Relaxed point defects in Sb2CuNaLi4 (R3m)

Each is one defect in a periodic cell, named by the atoms that it adds and removes. Nearby atoms may have rearranged, and its site needn't be the most stable one. Unless it was free, the lattice is the bulk crystal's, which may come from another functional.

Na in place of one Sb atom (Cu7Li28Na8Sb13, charge +2), relaxed in r2SCAN:
56
Lattice="-2.3047 -6.6532 7.6348 -6.9142 -1.3306 -7.6348 4.6095 -5.3225 -7.6348" pbc="T T T"
Cu -2.398 -6.682 -12.605
Li -2.305 -9.286 -10.815
Li -4.606 -5.357 -10.782
Li 0.027 -5.313 -10.79
Na -2.279 -6.655 -9.721
Li -4.581 -8.004 -8.61
Li 0.008 -7.968 -8.561
Li -2.3 -4.01 -8.594
Sb -2.279 -9.292 -7.59
Sb -4.589 -5.364 -7.637
Sb -0.024 -5.309 -7.615
Li -2.296 -6.637 -6.928
Li -4.534 -10.643 -6.723
Li 2.262 -6.571 -6.703
Li -4.684 -2.759 -6.735
Li -2.322 -12.219 -5.888
Li -4.727 -8.007 -5.882
Li 2.444 -3.819 -5.884
Li 0.115 -8.082 -5.791
Li -7.114 -3.924 -5.824
Li -2.327 -3.87 -5.848
Cu -2.284 -9.718 -5.01
Cu -4.91 -5.149 -5.044
Cu 0.335 -5.133 -5.001
Na -2.303 -6.653 -4.185
Sb -4.621 -10.657 -3.994
Sb 2.269 -6.707 -3.974
Sb -6.902 -6.6 -3.979
Sb -4.626 -2.687 -4.005
Sb 0.029 -2.66 -3.95
Sb 0.032 -10.637 -3.947
Li -4.791 -8.074 -2.989
Li -2.307 -3.79 -2.971
Li 0.13 -8.08 -2.933
Na -6.956 -9.392 -1.964
Na -2.319 -9.339 -1.977
Na 2.387 -9.341 -1.955
Na -4.619 -5.291 -2.003
Na 0.018 -5.316 -1.992
Na -2.308 -1.248 -1.94
Li 0.028 -10.609 -0.956
Li -6.877 -6.669 -0.955
Li -0.007 -2.675 -0.929
Li -2.298 -6.657 -0.753
Sb -4.611 -7.998 -0.023
Sb 0.012 -7.979 -0.016
Sb -2.321 -3.985 -0.037
Li -2.285 -9.299 0.941
Li -4.616 -5.368 0.939
Li -0.047 -5.28 0.925
Li -2.313 -6.675 1.935
Cu 0.022 -7.929 2.726
Cu -4.593 -7.974 2.756
Cu -2.308 -4.042 2.761
Li -2.258 -6.668 4.587
Sb -2.304 -6.656 7.614

Na in place of one Sb atom (Cu7Li28Na8Sb13, charge -2, atomic moments summing to 0.6 μB), relaxed in r2SCAN:
56
Lattice="-2.3047 -6.6532 7.6348 -6.9142 -1.3306 -7.6348 4.6095 -5.3225 -7.6348" pbc="T T T"
Cu -2.334 -6.693 -12.527
Li -2.284 -9.331 -10.725
Li -4.645 -5.393 -10.697
Li 0.007 -5.332 -10.743
Na -2.299 -6.694 -9.643
Li -4.59 -8.019 -8.609
Li 0.022 -8.003 -8.611
Li -2.283 -4.04 -8.587
Sb -2.29 -9.359 -7.717
Sb -4.603 -5.364 -7.718
Sb 0.028 -5.33 -7.73
Li -4.615 -10.619 -6.702
Li -2.265 -6.657 -6.666
Li 2.272 -6.61 -6.703
Li -4.655 -2.719 -6.704
Li -2.365 -11.989 -5.781
Li -0.011 -7.983 -5.783
Li -4.569 -7.936 -5.805
Li -7.044 -3.958 -5.733
Li -2.322 -3.948 -5.736
Li 2.303 -3.92 -5.712
Cu -4.745 -5.194 -5.013
Cu -2.292 -9.216 -4.904
Cu -0.056 -5.289 -4.928
Sb -4.644 -10.751 -3.987
Sb 0.044 -10.697 -3.984
Sb 2.317 -6.698 -3.98
Sb -6.907 -6.63 -4.013
Na -2.374 -6.574 -3.986
Sb -4.62 -2.692 -3.991
Sb 0.079 -2.583 -4.002
Li -4.598 -8.086 -3.199
Li -0.095 -8.01 -3.214
Li -2.205 -3.895 -3.1
Na -4.575 -5.349 -2.052
Na -6.875 -9.352 -2.039
Na -2.306 -9.329 -2.04
Na 2.296 -9.301 -2.027
Na -0.015 -5.371 -2.045
Na -2.265 -1.302 -2.024
Li -6.889 -6.663 -0.973
Li 0.038 -2.681 -0.957
Li 0.016 -10.65 -0.943
Li -2.303 -6.67 -0.783
Sb -4.635 -8.027 -0.021
Sb 0.014 -7.998 -0.026
Sb -2.297 -3.97 -0.033
Li -2.318 -9.327 0.916
Li -4.614 -5.348 0.924
Li -0.009 -5.308 0.91
Li -2.275 -6.679 1.989
Cu -4.619 -7.944 2.692
Cu 0.108 -7.919 2.7
Cu -2.323 -4.018 2.711
Li -2.251 -6.634 4.614
Sb -2.296 -6.661 7.614

Na in place of one Sb atom (Cu7Li28Na8Sb13, charge -4), relaxed in r2SCAN:
56
Lattice="-2.3047 -6.6532 7.6348 -6.9142 -1.3306 -7.6348 4.6095 -5.3225 -7.6348" pbc="T T T"
Cu -2.334 -6.757 -12.467
Li -0.022 -5.348 -10.686
Li -2.296 -9.359 -10.645
Na -2.348 -6.697 -9.575
Li -4.65 -8.03 -8.605
Li -0.009 -8.028 -8.629
Li -2.318 -4.061 -8.529
Sb -2.343 -9.388 -7.751
Sb -4.683 -5.388 -7.765
Sb 0.043 -5.34 -7.711
Li -4.659 -10.548 -6.67
Li 2.366 -6.647 -6.687
Li -4.62 -2.752 -6.672
Li -2.23 -6.608 -6.526
Li 0.117 -7.914 -5.79
Li -4.479 -7.779 -5.829
Li -2.443 -11.993 -5.694
Li 2.282 -3.911 -5.686
Li -6.868 -4.074 -5.642
Li -2.204 -3.919 -5.645
Cu -2.085 -9.123 -5.01
Cu -0.032 -5.375 -4.89
Cu -4.423 -5.224 -4.939
Sb 0.021 -10.722 -3.985
Sb -6.945 -6.659 -4.021
Sb 2.337 -6.732 -3.959
Sb 0.026 -2.563 -4.014
Sb -4.684 -10.79 -3.944
Na -2.323 -6.622 -3.899
Sb -4.685 -2.645 -3.939
Li -4.596 -8.046 -3.321
Li -0.102 -8.006 -3.252
Li -2.35 -3.997 -3.103
Li 2.206 -4.093 -3.042
Na -6.888 -9.349 -2.092
Na -2.361 -9.332 -2.111
Na -4.622 -5.422 -2.084
Na 2.255 -9.324 -2.047
Na -0.083 -5.373 -2.045
Na -2.286 -1.344 -2.048
Li -0.012 -10.67 -0.947
Li -6.931 -6.685 -0.926
Li 0.009 -2.685 -0.935
Li -2.357 -6.688 -0.77
Sb -0.031 -8.015 -0.075
Sb -4.683 -8.049 -0.025
Sb -2.317 -3.982 -0.026
Sb -0.001 -0.01 -0.015
Li -2.335 -9.269 0.891
Li -4.672 -5.358 0.927
Li -0.03 -5.374 0.891
Li -2.279 -6.612 2.021
Cu 0.215 -7.836 2.599
Cu -4.58 -7.92 2.66
Cu -2.247 -3.984 2.683
Li -2.29 -6.633 4.615

Na in place of one Sb atom (Cu7Li28Na8Sb13, charge +1, atomic moments summing to 0.3 μB), relaxed in r2SCAN:
56
Lattice="-2.3047 -6.6532 7.6348 -6.9142 -1.3306 -7.6348 4.6095 -5.3225 -7.6348" pbc="T T T"
Cu -2.416 -6.664 -12.587
Li -2.303 -9.293 -10.816
Li -4.614 -5.377 -10.763
Li 0.022 -5.319 -10.781
Na -2.28 -6.678 -9.699
Li -4.579 -8.015 -8.606
Li 0.012 -7.985 -8.56
Li -2.293 -4.023 -8.591
Sb -2.281 -9.321 -7.624
Sb -4.579 -5.368 -7.642
Sb -0.018 -5.315 -7.647
Li -2.281 -6.671 -6.873
Li -4.568 -10.646 -6.727
Li 2.242 -6.578 -6.705
Li -4.663 -2.735 -6.724
Li -2.341 -12.112 -5.859
Li 0.054 -8.083 -5.755
Li -4.665 -8.017 -5.844
Li -7.122 -3.908 -5.821
Li -2.296 -3.901 -5.804
Li 2.376 -3.847 -5.83
Cu -4.923 -5.134 -5.061
Cu 0.186 -5.176 -4.961
Cu -2.346 -9.499 -4.941
Na -2.332 -6.61 -4.132
Sb -4.639 -10.718 -4.002
Sb 0.042 -10.65 -3.969
Sb 2.258 -6.699 -3.982
Sb -6.885 -6.616 -3.985
Sb -4.603 -2.704 -3.997
Sb 0.068 -2.615 -3.973
Li -4.704 -8.123 -3.079
Li 0.069 -8.076 -2.987
Li -2.219 -3.805 -3.025
Na -6.915 -9.379 -1.975
Na -2.313 -9.346 -2
Na 2.378 -9.334 -1.971
Na -4.589 -5.297 -2.031
Na 0.018 -5.325 -1.997
Na -2.296 -1.271 -1.968
Li 0.026 -10.626 -0.954
Li -6.867 -6.665 -0.968
Li 0.016 -2.672 -0.938
Li -2.289 -6.662 -0.743
Sb -4.603 -8.001 -0.037
Sb 0.012 -7.988 -0.035
Sb -2.306 -3.988 -0.043
Li -2.294 -9.304 0.927
Li -4.612 -5.362 0.924
Li -0.028 -5.292 0.929
Li -2.303 -6.676 1.963
Cu -4.61 -7.953 2.73
Cu 0.038 -7.934 2.729
Cu -2.316 -4.032 2.759
Li -2.251 -6.659 4.613
Sb -2.302 -6.664 7.613

Na in place of one Sb atom (Cu7Li28Na8Sb13, charge -1, atomic moments summing to 0.3 μB), relaxed in r2SCAN:
56
Lattice="-2.3047 -6.6532 7.6348 -6.9142 -1.3306 -7.6348 4.6095 -5.3225 -7.6348" pbc="T T T"
Cu -2.416 -6.666 -12.543
Li -2.296 -9.316 -10.76
Li -4.604 -5.394 -10.704
Li 0.034 -5.322 -10.747
Na -2.268 -6.696 -9.65
Li -4.574 -8.022 -8.603
Li 0.037 -8 -8.611
Li -2.266 -4.037 -8.588
Sb -2.285 -9.373 -7.72
Sb 0.034 -5.318 -7.737
Sb -4.546 -5.385 -7.624
Li -4.625 -10.653 -6.734
Li -2.176 -6.733 -6.713
Li 2.251 -6.576 -6.715
Li -4.644 -2.712 -6.689
Li -2.373 -11.989 -5.81
Li -4.572 -8.053 -5.82
Li 0.043 -8.02 -5.818
Li -7.135 -3.89 -5.769
Li -2.269 -3.933 -5.768
Li 2.277 -3.909 -5.728
Cu -4.951 -5.112 -5.048
Cu -2.278 -9.193 -4.913
Cu -0.055 -5.321 -4.924
Sb -4.638 -10.75 -4.006
Sb 0.069 -10.672 -3.987
Sb 2.275 -6.687 -3.985
Sb -6.878 -6.638 -3.99
Na -2.459 -6.527 -4.043
Sb -4.576 -2.731 -3.977
Sb 0.106 -2.6 -3.974
Li -0.151 -7.988 -3.281
Li -4.612 -8.13 -3.119
Li -2.155 -3.874 -3.042
Na -6.875 -9.377 -2.001
Na -2.298 -9.33 -2.032
Na 2.291 -9.29 -2.027
Na 0.017 -5.368 -2.016
Na -4.595 -5.329 -2.018
Na -2.252 -1.3 -2.013
Li 0.025 -10.642 -0.953
Li -6.889 -6.672 -0.979
Li 0.051 -2.687 -0.932
Li -2.328 -6.645 -0.778
Sb 0 -7.981 -0.052
Sb -4.62 -8.029 -0.01
Sb -2.288 -3.96 -0.015
Sb 0.012 -0.016 -0.019
Li -2.302 -9.316 0.919
Li -4.61 -5.357 0.923
Li 0.001 -5.302 0.933
Li -2.274 -6.687 1.984
Cu -4.635 -7.93 2.7
Cu 0.07 -7.945 2.715
Cu -2.317 -4.027 2.731
Li -2.234 -6.647 4.626

Na in place of one Sb atom (Cu7Li28Na8Sb13, charge -3, atomic moments summing to 0.3 μB), relaxed in r2SCAN:
56
Lattice="-2.3047 -6.6532 7.6348 -6.9142 -1.3306 -7.6348 4.6095 -5.3225 -7.6348" pbc="T T T"
Cu -2.317 -6.687 -12.503
Li -2.28 -9.346 -10.665
Li -4.672 -5.39 -10.687
Li -0.027 -5.314 -10.713
Na -2.334 -6.668 -9.605
Li -4.616 -8.012 -8.601
Li -0.005 -7.991 -8.64
Li -2.297 -4.024 -8.571
Sb -2.315 -9.37 -7.748
Sb -4.616 -5.359 -7.688
Sb 0.033 -5.328 -7.744
Li -4.634 -10.608 -6.689
Li 2.322 -6.601 -6.697
Li -4.625 -2.721 -6.673
Li -2.177 -6.712 -6.554
Li 0.129 -7.977 -5.83
Li -4.514 -7.91 -5.791
Li -2.387 -11.987 -5.716
Li -6.965 -4.01 -5.664
Li -2.261 -4.021 -5.7
Li 2.285 -3.926 -5.693
Cu -2.081 -9.147 -4.993
Cu -0.023 -5.444 -4.94
Cu -4.599 -5.246 -4.859
Sb -4.696 -10.718 -3.962
Sb 0.019 -10.74 -3.976
Sb 2.358 -6.718 -3.973
Sb -6.97 -6.633 -4.012
Sb -4.675 -2.632 -3.965
Sb 0.034 -2.609 -3.998
Na -2.339 -6.607 -3.928
Li -0.088 -8.002 -3.33
Li -4.638 -7.994 -3.235
Li -2.346 -3.954 -3.109
Na -2.319 -9.305 -2.104
Na -0.038 -5.357 -2.059
Na -6.895 -9.343 -2.039
Na 2.259 -9.303 -2.046
Na -4.612 -5.376 -2.02
Na -2.28 -1.325 -2.024
Li -0.003 -10.654 -0.957
Li -6.922 -6.667 -0.95
Li 0.028 -2.684 -0.93
Li -2.325 -6.664 -0.781
Sb -4.641 -8.019 -0.022
Sb -0.005 -8.002 -0.03
Sb -2.321 -3.961 -0.035
Li -2.326 -9.325 0.902
Li -4.646 -5.344 0.94
Li -0.022 -5.33 0.914
Li -2.301 -6.71 1.998
Cu -4.623 -7.994 2.704
Cu 0.119 -7.895 2.69
Cu -2.303 -4.072 2.711
Li -2.282 -6.64 4.599
Sb -2.3 -6.658 7.614

Li in place of one Sb atom (Cu7Li29Na7Sb13, charge -2, atomic moments summing to 0.7 μB), relaxed in r2SCAN:
56
Lattice="-2.3047 -6.6532 7.6348 -6.9142 -1.3306 -7.6348 4.6095 -5.3225 -7.6348" pbc="T T T"
Cu -2.347 -6.677 -12.524
Li -2.306 -9.331 -10.666
Li -4.63 -5.361 -10.656
Li 0.012 -5.341 -10.693
Na -2.291 -6.681 -9.587
Li -4.6 -7.999 -8.595
Li 0.013 -8.011 -8.595
Li -2.276 -4.023 -8.591
Sb -2.31 -9.344 -7.676
Sb -4.599 -5.334 -7.675
Sb 0.027 -5.335 -7.693
Li -4.66 -10.638 -6.687
Li 2.306 -6.643 -6.693
Li -4.635 -2.667 -6.695
Li -2.267 -6.646 -6.503
Li 0.013 -7.978 -5.797
Li -4.549 -7.941 -5.817
Li -2.321 -3.984 -5.778
Li -2.371 -11.906 -5.738
Li -6.935 -3.982 -5.688
Li 2.222 -3.987 -5.678
Cu -4.582 -5.275 -4.953
Cu -2.282 -9.054 -4.862
Cu -0.234 -5.399 -4.866
Sb -4.643 -10.731 -3.965
Sb 0.035 -10.662 -3.961
Sb 2.309 -6.693 -3.964
Sb -6.886 -6.634 -3.98
Li -2.355 -6.61 -3.994
Sb -4.623 -2.695 -3.972
Sb 0.056 -2.589 -3.962
Li -4.483 -8.015 -3.268
Li -0.207 -7.905 -3.275
Li -2.227 -4.058 -3.205
Na -6.843 -9.299 -2.032
Na -2.296 -9.319 -2.023
Na 2.242 -9.279 -2.024
Na -4.559 -5.364 -2.045
Na -0.028 -5.349 -2.019
Na -2.268 -1.366 -2.031
Li 0.009 -10.666 -0.925
Li -6.905 -6.64 -0.948
Li 0.045 -2.665 -0.939
Li -2.298 -6.668 -0.833
Sb -4.624 -8.008 -0.016
Sb -0.002 -7.992 -0.018
Sb -2.301 -3.984 -0.024
Li -2.325 -9.312 0.937
Li -4.617 -5.338 0.936
Li -0.008 -5.314 0.935
Li -2.284 -6.672 1.976
Cu -4.628 -7.927 2.691
Cu 0.089 -7.948 2.7
Cu -2.276 -4.004 2.711
Li -2.266 -6.633 4.623
Sb -2.301 -6.659 7.619

Li in place of one Sb atom (Cu7Li29Na7Sb13, charge -4), relaxed in r2SCAN:
56
Lattice="-2.3047 -6.6532 7.6348 -6.9142 -1.3306 -7.6348 4.6095 -5.3225 -7.6348" pbc="T T T"
Cu -2.295 -6.733 -12.501
Li -2.316 -9.372 -10.607
Li -4.711 -5.376 -10.625
Li -0.017 -5.356 -10.638
Na -2.351 -6.686 -9.556
Li -4.664 -8.01 -8.659
Li -0.024 -8.058 -8.622
Li -2.293 -4.043 -8.517
Sb -2.369 -9.383 -7.729
Sb -4.669 -5.359 -7.721
Sb 0.056 -5.355 -7.7
Li -4.693 -10.61 -6.653
Li 2.419 -6.681 -6.684
Li -4.646 -2.662 -6.665
Li -2.208 -6.536 -6.392
Li -4.418 -7.827 -5.998
Li 0.159 -7.827 -5.812
Li -2.282 -3.819 -5.658
Li -2.402 -11.854 -5.637
Li -6.761 -4.114 -5.603
Li 2.228 -4.008 -5.637
Cu -2.037 -8.928 -5.008
Cu -4.259 -5.341 -4.893
Cu -0.278 -5.375 -4.841
Sb -0.014 -10.663 -3.952
Sb -6.975 -6.686 -3.967
Li -2.315 -6.639 -3.973
Sb -0.001 -2.588 -3.982
Sb -4.683 -10.769 -3.913
Sb 2.348 -6.709 -3.946
Sb -4.669 -2.673 -3.932
Li -4.456 -7.934 -3.549
Li -0.213 -7.869 -3.317
Li -2.358 -4.221 -3.191
Na -6.82 -9.296 -2.078
Na -2.372 -9.254 -2.132
Na 2.203 -9.297 -2.05
Na -4.611 -5.49 -2.074
Na -0.112 -5.362 -2.012
Na -2.306 -1.422 -2.044
Li -0.027 -10.672 -0.945
Li -6.949 -6.671 -0.896
Li 0.022 -2.669 -0.932
Li -2.343 -6.685 -0.849
Sb -0.027 -8.001 -0.024
Sb -2.323 -3.993 -0.012
Sb -4.663 -8.02 0.053
Li -2.318 -9.307 0.911
Li -0.034 -5.363 0.939
Li -4.662 -5.303 0.958
Li -2.292 -6.655 2.005
Cu 0.207 -7.887 2.632
Cu -4.631 -7.859 2.712
Cu -2.197 -3.966 2.665
Li -2.339 -6.643 4.634
Sb -2.312 -6.658 7.616

Li in place of one Sb atom (Cu7Li29Na7Sb13, charge -1, atomic moments summing to 0.3 μB), relaxed in r2SCAN:
56
Lattice="-2.3047 -6.6532 7.6348 -6.9142 -1.3306 -7.6348 4.6095 -5.3225 -7.6348" pbc="T T T"
Cu -2.391 -6.66 -12.537
Li -2.297 -9.317 -10.714
Li -4.598 -5.365 -10.669
Li 0.031 -5.323 -10.713
Na -2.276 -6.684 -9.605
Li -4.581 -8.006 -8.592
Li 0.024 -8.006 -8.585
Li -2.267 -4.023 -8.578
Sb -2.296 -9.348 -7.674
Sb 0.026 -5.325 -7.695
Sb -4.551 -5.363 -7.601
Li -4.661 -10.643 -6.711
Li 2.28 -6.626 -6.706
Li -4.63 -2.671 -6.689
Li -2.198 -6.704 -6.59
Li -2.381 -11.913 -5.775
Li -4.571 -7.988 -5.812
Li 0.01 -8.004 -5.794
Li -2.309 -3.99 -5.773
Li 2.22 -3.986 -5.698
Li -7.035 -3.929 -5.735
Cu -4.813 -5.181 -4.967
Cu -2.307 -9.061 -4.858
Cu -0.217 -5.416 -4.869
Sb -4.647 -10.728 -3.981
Sb 0.055 -10.655 -3.968
Sb 2.289 -6.681 -3.968
Sb -6.877 -6.634 -3.978
Li -2.349 -6.612 -4.045
Sb -4.595 -2.707 -3.967
Sb 0.087 -2.599 -3.946
Li -0.169 -7.94 -3.268
Li -4.503 -8.045 -3.203
Li -2.187 -4.011 -3.139
Na -6.843 -9.326 -2.011
Na -2.301 -9.327 -2.014
Na 2.275 -9.277 -2.013
Na -4.576 -5.346 -2.03
Na 0.01 -5.342 -2.012
Na -2.266 -1.351 -2.016
Li -6.892 -6.651 -0.954
Li 0.019 -10.656 -0.938
Li 0.059 -2.665 -0.924
Li -2.32 -6.646 -0.803
Sb -0.01 -7.975 -0.058
Sb -9.209 -7.988 -0.011
Sb -4.602 -8.008 -0.007
Sb -2.289 -3.982 -0.025
Li -2.312 -9.311 0.944
Li -4.603 -5.343 0.931
Li -0.007 -5.31 0.938
Li -2.293 -6.678 1.989
Cu 0.06 -7.967 2.699
Cu -4.647 -7.924 2.706
Cu -2.305 -4.01 2.732
Li -2.251 -6.644 4.645

Li in place of one Sb atom (Cu7Li29Na7Sb13, charge -3, atomic moments summing to 0.3 μB), relaxed in r2SCAN:
56
Lattice="-2.3047 -6.6532 7.6348 -6.9142 -1.3306 -7.6348 4.6095 -5.3225 -7.6348" pbc="T T T"
Cu -2.283 -6.671 -12.513
Li -0.029 -5.32 -10.683
Li -2.292 -9.336 -10.627
Li -4.665 -5.355 -10.637
Na -2.325 -6.657 -9.568
Li -4.619 -7.993 -8.622
Li -0.016 -8.003 -8.619
Li -2.3 -4.011 -8.567
Sb -2.325 -9.347 -7.697
Sb -4.632 -5.332 -7.683
Sb 0.021 -5.331 -7.703
Li -4.669 -10.637 -6.683
Li 2.347 -6.647 -6.691
Li -4.629 -2.663 -6.682
Li -2.231 -6.626 -6.412
Li -4.481 -7.923 -5.865
Li 0.084 -7.919 -5.823
Li -2.36 -11.891 -5.685
Li -2.283 -3.972 -5.729
Li 2.237 -4.001 -5.652
Li -6.855 -4.047 -5.631
Cu -2.112 -9.007 -4.925
Cu -0.215 -5.466 -4.871
Cu -4.366 -5.361 -4.83
Sb -0.005 -10.696 -3.955
Sb 2.362 -6.701 -3.96
Sb -6.975 -6.65 -3.978
Li -2.311 -6.642 -3.981
Sb -4.655 -2.635 -3.958
Sb 0.018 -2.611 -3.974
Sb -4.692 -10.699 -3.949
Li -4.5 -7.899 -3.384
Li -0.16 -7.911 -3.328
Li -2.348 -4.149 -3.221
Na -6.856 -9.279 -2.053
Na -2.333 -9.273 -2.092
Na -0.051 -5.346 -2.05
Na 2.239 -9.287 -2.044
Na -4.604 -5.385 -2.021
Na -2.306 -1.4 -2.041
Li -0.015 -10.669 -0.947
Li -6.934 -6.646 -0.931
Li 0.032 -2.665 -0.931
Li -2.317 -6.66 -0.836
Sb -4.63 -8 -0.01
Sb -0.01 -7.994 -0.039
Sb -2.325 -3.979 -0.036
Li -2.316 -9.312 0.919
Li -0.022 -5.337 0.932
Li -4.632 -5.313 0.955
Li -2.308 -6.685 1.997
Cu -4.607 -7.952 2.71
Cu 0.103 -7.917 2.674
Cu -2.289 -4.03 2.697
Li -2.32 -6.645 4.617
Sb -2.309 -6.655 7.615

Cu in place of one Sb atom (Cu8Li28Na7Sb13, charge +2), loosely relaxed in r2SCAN:
56
Lattice="-2.3047 -6.6532 7.6348 -6.9142 -1.3306 -7.6348 4.6095 -5.3225 -7.6348" pbc="T T T"
Cu -2.408 -6.74 -12.603
Li -2.328 -9.27 -10.767
Li -4.588 -5.314 -10.742
Li 0.035 -5.326 -10.746
Na -2.285 -6.641 -9.623
Li -4.609 -7.98 -8.577
Li -2.297 -3.993 -8.56
Li 0.003 -7.974 -8.539
Sb -4.589 -5.332 -7.595
Sb -0.015 -5.323 -7.579
Sb -2.309 -9.266 -7.539
Li -4.625 -10.647 -6.713
Li 2.313 -6.665 -6.702
Li -2.312 -6.599 -6.664
Li -4.64 -2.695 -6.737
Li -2.377 -12.114 -5.843
Li -4.624 -7.988 -5.836
Li 0.007 -8.019 -5.778
Li -6.924 -4.037 -5.798
Li 2.293 -3.964 -5.846
Li -2.347 -3.942 -5.792
Cu -2.301 -9.569 -4.956
Cu -4.611 -5.327 -4.915
Cu 0.006 -5.3 -4.923
Cu -2.289 -6.486 -4.135
Sb -4.596 -10.62 -3.97
Sb 2.23 -6.68 -3.967
Sb -6.872 -6.588 -3.958
Sb -4.625 -2.693 -3.987
Sb 0.026 -10.62 -3.931
Sb 0.002 -2.675 -3.933
Li -4.527 -7.902 -3.116
Li -0.083 -7.945 -3.078
Li -2.31 -4.025 -3.088
Na -6.857 -9.296 -2.01
Na -2.316 -9.327 -1.965
Na 2.3 -9.285 -1.988
Na -4.621 -5.283 -1.959
Na -0.001 -5.314 -1.969
Na -2.295 -1.356 -1.976
Li 0.026 -10.639 -0.95
Li -6.909 -6.634 -0.94
Li 0.026 -2.653 -0.926
Li -2.304 -6.656 -0.804
Sb -4.606 -7.966 -0.017
Sb -0.024 -7.99 -0.032
Sb -2.304 -4.014 -0.045
Li -0.034 -5.335 0.938
Li -2.319 -9.291 0.956
Li -4.619 -5.338 0.961
Li -2.346 -6.665 1.921
Cu 0.01 -7.979 2.668
Cu -4.641 -7.945 2.727
Cu -2.3 -3.994 2.723
Li -2.258 -6.665 4.602
Sb -2.306 -6.652 7.62

Cu in place of one Sb atom (Cu8Li28Na7Sb13, charge -2), relaxed in r2SCAN:
56
Lattice="-2.3047 -6.6532 7.6348 -6.9142 -1.3306 -7.6348 4.6095 -5.3225 -7.6348" pbc="T T T"
Cu -2.293 -6.667 -12.534
Li -2.31 -9.326 -10.665
Li -4.627 -5.327 -10.667
Li -0.012 -5.328 -10.697
Na -2.327 -6.657 -9.591
Li -4.622 -7.984 -8.582
Li -0.007 -7.987 -8.623
Li -2.298 -4.002 -8.575
Sb -2.332 -9.343 -7.677
Sb 0.022 -5.331 -7.695
Sb -4.587 -5.324 -7.56
Li -4.713 -10.635 -6.724
Li 2.365 -6.679 -6.716
Li -4.596 -2.616 -6.696
Li -2.171 -6.708 -6.508
Li 0.127 -8.004 -5.841
Li -2.391 -11.834 -5.7
Li -4.483 -7.944 -5.748
Li -2.271 -4.052 -5.729
Li 2.186 -4.071 -5.678
Li -6.797 -4.042 -5.656
Cu -2.101 -8.928 -4.927
Cu -0.271 -5.604 -4.892
Cu -4.405 -5.363 -4.748
Cu -2.353 -6.632 -4.095
Sb -4.688 -10.685 -3.981
Sb -0.005 -10.686 -3.994
Sb -6.944 -6.653 -3.997
Sb 2.336 -6.684 -3.986
Sb -4.633 -2.631 -3.966
Sb 0.027 -2.614 -3.984
Li -0.234 -7.869 -3.353
Li -4.435 -7.853 -3.261
Li -2.354 -4.214 -3.208
Na -6.852 -9.264 -2.071
Na -2.327 -9.305 -2.12
Na 2.209 -9.277 -2.065
Na -0.032 -5.315 -2.09
Na -2.284 -1.42 -2.064
Na -4.637 -5.347 -1.996
Li -0.015 -10.68 -0.963
Li -6.95 -6.642 -0.954
Li -2.351 -6.644 -0.961
Li 0.052 -2.658 -0.908
Sb -0.049 -7.974 -0.12
Sb -2.309 -4.004 -0.064
Sb -4.602 -7.989 -0.049
Li -2.317 -9.304 0.901
Li -4.624 -5.34 0.926
Li -0.016 -5.347 0.912
Li -2.304 -6.676 1.922
Cu 0.034 -7.986 2.639
Cu -4.604 -7.933 2.674
Cu -2.236 -4.038 2.69
Li -2.312 -6.637 4.582
Sb -2.308 -6.652 7.612

Cu in place of one Sb atom (Cu8Li28Na7Sb13, charge -4), relaxed in r2SCAN:
56
Lattice="-2.3047 -6.6532 7.6348 -6.9142 -1.3306 -7.6348 4.6095 -5.3225 -7.6348" pbc="T T T"
Cu -2.266 -6.725 -12.538
Li -2.316 -9.398 -10.591
Li -4.704 -5.372 -10.63
Li -0.031 -5.362 -10.616
Na -2.353 -6.701 -9.563
Li -0.034 -8.059 -8.584
Li -4.669 -8.022 -8.613
Li -2.291 -4.048 -8.507
Sb -2.382 -9.387 -7.707
Sb -4.671 -5.358 -7.706
Sb 0.06 -5.378 -7.692
Li -4.739 -10.643 -6.66
Li 2.467 -6.732 -6.693
Li -4.675 -2.604 -6.675
Li -2.231 -6.507 -6.38
Li -4.373 -7.85 -5.887
Li 0.192 -7.73 -5.765
Li -2.391 -11.742 -5.607
Li -6.67 -4.159 -5.583
Li 2.157 -4.102 -5.64
Li -2.375 -3.7 -5.632
Cu -1.984 -8.835 -5.01
Cu -4.174 -5.355 -4.859
Cu -0.513 -5.298 -4.839
Sb -0.04 -10.645 -3.95
Sb -6.971 -6.724 -3.966
Sb 2.387 -6.736 -3.951
Sb -0.031 -2.615 -3.989
Sb -4.701 -10.761 -3.914
Cu -2.328 -6.661 -3.92
Sb -4.666 -2.668 -3.931
Li -4.419 -7.889 -3.44
Li -0.257 -7.824 -3.296
Li -2.368 -4.309 -3.183
Na -2.361 -9.251 -2.166
Na -6.854 -9.296 -2.078
Na 2.194 -9.31 -2.055
Na -4.597 -5.477 -2.064
Na -0.097 -5.381 -2.054
Na -2.315 -1.465 -2.056
Li -0.041 -10.69 -0.95
Li -2.335 -6.69 -1.019
Li -6.954 -6.672 -0.892
Li 0.014 -2.692 -0.927
Sb -4.661 -8.017 0.03
Sb -0.055 -8.015 -0.035
Sb -2.323 -4.022 -0.025
Sb -0.023 -0.013 -0.043
Li -2.338 -9.342 0.9
Li -0.014 -5.38 0.924
Li -4.658 -5.272 0.965
Li -2.265 -6.661 1.897
Cu 0.169 -7.939 2.631
Cu -2.127 -3.959 2.64
Cu -4.595 -7.791 2.692
Li -2.372 -6.648 4.568
